Relaxed crystal structures

BaMn3S4 (R-3m), relaxed in r2SCAN:
{"group": "R-3m", "cell": {"a": 3.832, "c": 38.744}, "sites": [["Ba", "3a", 0, 0, 0], ["Mn", "3b", 0, 0, 0.5], ["Mn", "6c", 0, 0, 0.0927], ["S", "6c", 0, 0, 0.2037], ["S", "6c", 0, 0, 0.3889]]}

BaMn3S4 (P3121), relaxed in r2SCAN:
{"group": "P3_121", "cell": {"a": 6.513, "c": 15.76}, "sites": [["Ba", "3a", 0.5715, 0, "1/3"], ["Mn", "3b", 0.708, 0, "5/6"], ["Mn", "6c", 0.6256, 0.0603, 0.0874], ["S", "6c", 0.9416, 0.4447, 0.0501], ["S", "6c", 0.6628, 0.7683, 0.1643]]}

BaMn3S4 (Ama2), relaxed in r2SCAN:
{"group": "Ama2", "cell": {"a": 10.637, "b": 11.258, "c": 6.533}, "sites": [["Ba", "4a", 0, 0, 0.4285], ["Mn", "4b", 0.25, 0.3546, 0.3604], ["Mn", "8c", 0.1206, 0.7137, 0.3401], ["S", "8c", 0.0787, 0.7546, 0.6954], ["S", "4b", 0.25, 0.0554, 0.7228], ["S", "4b", 0.25, 0.8773, 0.2254]]}

BaMn3S4 (P21/m), relaxed in r2SCAN:
{"group": "P2_1/m", "cell": {"a": 3.955, "b": 12.962, "c": 6.903, "beta": 105.98}, "sites": [["Ba", "2e", 0.107, 0.25, 0.2275], ["Mn", "2e", 0.8278, 0.25, 0.6798], ["Mn", "4f", 0.4135, 0.0468, 0.7485], ["S", "2a", 0, 0, 0], ["S", "2e", 0.4235, 0.25, 0.8665], ["S", "4f", 0.2663, 0.6063, 0.5255]]}

BaMn3S4 (Cmc21), relaxed in r2SCAN:
{"group": "Cmc2_1", "cell": {"a": 4.027, "b": 138.803, "c": 6.695}, "sites": [["Mn", "4a", 0, 0.008, 0.2758], ["S", "4a", 0, 0.0082, 0.6419], ["Mn", "4a", 0.5, 0.0156, 0.7759], ["S", "4a", 0.5, 0.0155, 0.142], ["Mn", "4a", 0.5, 0.0317, 0.2753], ["S", "4a", 0.5, 0.0317, 0.6415], ["Mn", "4a", 0, 0.0391, 0.7759], ["S", "4a", 0, 0.0392, 0.1419], ["Mn", "4a", 0, 0.0554, 0.2741], ["S", "4a", 0, 0.0552, 0.6404], ["Mn", "4a", 0.5, 0.0625, 0.7756], ["S", "4a", 0.5, 0.063, 0.1415], ["Mn", "4a", 0.5, 0.0794, 0.2715], ["S", "4a", 0.5, 0.0785, 0.6378], ["Mn", "4a", 0, 0.0856, 0.7751], ["S", "4a", 0, 0.0873, 0.14], ["Mn", "4a", 0, 0.1039, 0.2669], ["S", "4a", 0, 0.1013, 0.6311], ["Mn", "4a", 0.5, 0.1081, 0.7717], ["S", "4a", 0.5, 0.1121, 0.1293], ["Mn", "4a", 0.5, 0.1283, 0.29], ["S", "4a", 0.5, 0.1229, 0.6125], ["S", "4a", 0, 0.1388, 0.2623], ["Ba", "4a", 0, 0.1351, 0.8011], ["S", "4a", 0.5, 0.1523, 0.7656], ["Ba", "4a", 0.5, 0.158, 0.2695], ["Mn", "4a", 0, 0.1612, 0.7672], ["S", "4a", 0, 0.1722, 0.5131], ["S", "4a", 0, 0.1721, 0.0244], ["Mn", "4a", 0, 0.1839, 0.2674], ["Ba", "4a", 0.5, 0.1852, 0.7688], ["S", "4a", 0.5, 0.1931, 0.2668], ["S", "4a", 0, 0.2032, 0.7671], ["Ba", "4a", 0, 0.211, 0.2672], ["Mn", "4a", 0.5, 0.2124, 0.7672], ["S", "4a", 0.5, 0.2241, 0.0168], ["S", "4a", 0.5, 0.2241, 0.5175], ["Mn", "4a", 0.5, 0.2357, 0.2672], ["Ba", "4a", 0, 0.2372, 0.7672], ["S", "4a", 0, 0.2448, 0.2672]]}

BaMn3S4 (Cmc21), relaxed in r2SCAN:
{"group": "Cmc2_1", "cell": {"a": 4.032, "b": 14.29, "c": 12.847}, "sites": [["Ba", "4a", 0, 0.9306, 0.293], ["Mn", "4a", 0.5, 0.0807, 0.0624], ["Mn", "4a", 0, 0.1962, 0.2755], ["Mn", "4a", 0.5, 0.3265, 0.0406], ["S", "4a", 0.5, 0.2006, -0.0758], ["S", "4a", 0.5, 0.1042, 0.2515], ["S", "4a", 0, 0.3155, 0.1462], ["S", "4a", 0, -0.0054, 0.0245]]}

BaMn3S4 (I-42d), relaxed in r2SCAN:
{"group": "I-42d", "cell": {"a": 10.076, "c": 7.683}, "sites": [["Ba", "4b", 0, 0, 0.5], ["Mn", "4a", 0, 0, 0], ["Mn", "8d", 0.0858, 0.25, 0.125], ["S", "16e", 0.1983, 0.0419, 0.1456]]}

BaMn3S4 (Pbcm), relaxed in r2SCAN:
{"group": "Pbcm", "cell": {"a": 5.63, "b": 10.824, "c": 13.31}, "sites": [["Ba", "4d", -0.0256, 0.3703, 0.25], ["Mn", "4c", 0.2708, 0.25, 0], ["Mn", "8e", 0.2531, 0.5155, 0.0038], ["S", "8e", 0.48, 0.3842, 0.1086], ["S", "8e", 0.0298, 0.1184, 0.1043]]}

BaMn3S4 (Pma2), relaxed in r2SCAN:
{"group": "Pma2", "cell": {"a": 13.267, "b": 5.512, "c": 5.536}, "sites": [["Ba", "2c", 0.25, 0.752, 0.265], ["Mn", "2a", 0, 0, 0.0154], ["Mn", "2a", 0, 0, 0.5176], ["Mn", "2b", 0, 0.5, -0.0017], ["S", "4d", 0.1025, 0.2439, 0.2564], ["S", "4d", 0.1064, 0.7633, 0.7751]]}

BaMn3S4 (Pa-3), relaxed in r2SCAN:
{"group": "Pa-3", "cell": {"a": 11.652}, "sites": [["Ba", "8c", 0.1946, 0.1946, 0.1946], ["Mn", "24d", 0.904, 0.184, 0.0471], ["S", "24d", 0.2165, 0.9308, 0.0699], ["S", "8c", 0.357, 0.357, 0.357]]}

BaMn3S4 (P2/c), relaxed in r2SCAN:
{"group": "P2/c", "cell": {"a": 7.092, "b": 5.638, "c": 10.825, "beta": 110.58}, "sites": [["Ba", "2f", 0.5, 0.9726, 0.25], ["Mn", "2e", 0, 0.2721, 0.25], ["Mn", "4g", 0.0086, 0.2532, 0.986], ["S", "4g", 0.2091, 0.032, 0.4303], ["S", "4g", 0.218, 0.4802, 0.1656]]}

SrMn3S4 (P3121), relaxed in r2SCAN:
{"group": "P3_121", "cell": {"a": 6.436, "c": 15.465}, "sites": [["Sr", "3a", 0.562, 0, "1/3"], ["Mn", "3b", 0.7097, 0, "5/6"], ["Mn", "6c", 0.6344, 0.0702, 0.0878], ["S", "6c", 0.9626, 0.4477, 0.0504], ["S", "6c", 0.6583, 0.7664, 0.1625]]}

SrMn3S4 (P2/c), relaxed in r2SCAN:
{"group": "P2/c", "cell": {"a": 6.9, "b": 5.58, "c": 10.594, "beta": 110.79}, "sites": [["Sr", "2f", 0.5, 0.9729, 0.25], ["Mn", "2e", 0, 0.2735, 0.25], ["Mn", "4g", 0.0095, 0.2532, 0.9848], ["S", "4g", 0.2197, 0.0321, 0.4324], ["S", "4g", 0.2281, 0.481, 0.1683]]}

BaMn3S4 (P3121), relaxed in HSE06:
{"group": "P3_121", "cell": {"a": 6.574, "c": 15.897}, "sites": [["Ba", "3a", 0.5667, 0, "1/3"], ["Mn", "3b", 0.7114, 0, "5/6"], ["Mn", "6c", 0.6304, 0.0651, 0.0876], ["S", "6c", 0.9462, 0.4498, 0.0501], ["S", "6c", 0.6612, 0.7694, 0.1648]]}

BaMn3S4 (P2/c), relaxed in HSE06:
{"group": "P2/c", "cell": {"a": 7.112, "b": 5.76, "c": 10.881, "beta": 110.24}, "sites": [["Ba", "2f", 0.5, 0.9657, 0.25], ["Mn", "2e", 0, 0.2744, 0.25], ["Mn", "4g", 0.0117, 0.2557, 0.9807], ["S", "4g", 0.2109, 0.0375, 0.4313], ["S", "4g", 0.2211, 0.4776, 0.1649]]}

BaMn3S4 (Pnma), relaxed in r2SCAN:
{"group": "Pnma", "cell": {"a": 13.408, "b": 3.998, "c": 14.148}, "sites": [["Ba", "4c", 0.8937, 0.25, 0.1289], ["Mn", "4c", 0.1566, 0.25, 0.0854], ["Mn", "4c", 0.3706, 0.25, 0.115], ["Mn", "4c", 0.3643, 0.25, 0.8095], ["S", "4c", 0.28, 0.25, 0.9677], ["S", "4c", 0.2174, 0.25, 0.2406], ["S", "4c", 0.5464, 0.25, 0.8278], ["S", "4c", 0.9363, 0.25, 0.9128]]}
